Relaxed crystal structures

Ca3MoO6 (R3), relaxed in r2SCAN+rVV10:
{"group": "R3", "cell": {"a": 5.643, "c": 14.273}, "sites": [["Ca", "3a", 0, 0, 0], ["Ca", "3a", 0, 0, 0.2258], ["Ca", "3a", 0, 0, 0.5003], ["Mo", "3a", 0, 0, 0.7181], ["O", "9b", 0.0564, 0.3122, 0.7846], ["O", "9b", 0.0801, 0.6948, 0.2965]]}

Sr3MoO6 (R-3), relaxed in r2SCAN+rVV10:
{"group": "R-3", "cell": {"a": 6.024, "c": 14.021}, "sites": [["Sr", "3a", 0, 0, 0], ["Sr", "6c", 0, 0, 0.2623], ["Mo", "3b", 0, 0, 0.5], ["O", "18f", 0.0469, 0.2801, 0.5796]]}

Sr3WO6 (R-3), relaxed in r2SCAN+rVV10:
{"group": "R-3", "cell": {"a": 6.026, "c": 14.072}, "sites": [["Sr", "3a", 0, 0, 0], ["Sr", "6c", 0, 0, 0.2619], ["W", "3b", 0, 0, 0.5], ["O", "18f", 0.047, 0.2805, 0.5795]]}

Ca3WO6 (R3), relaxed in r2SCAN+rVV10:
{"group": "R3", "cell": {"a": 5.645, "c": 14.312}, "sites": [["Ca", "3a", 0, 0, 0], ["Ca", "3a", 0, 0, 0.2246], ["Ca", "3a", 0, 0, 0.4987], ["W", "3a", 0, 0, 0.7168], ["O", "9b", 0.0555, 0.3123, 0.7845], ["O", "9b", 0.0804, 0.6959, 0.2966]]}
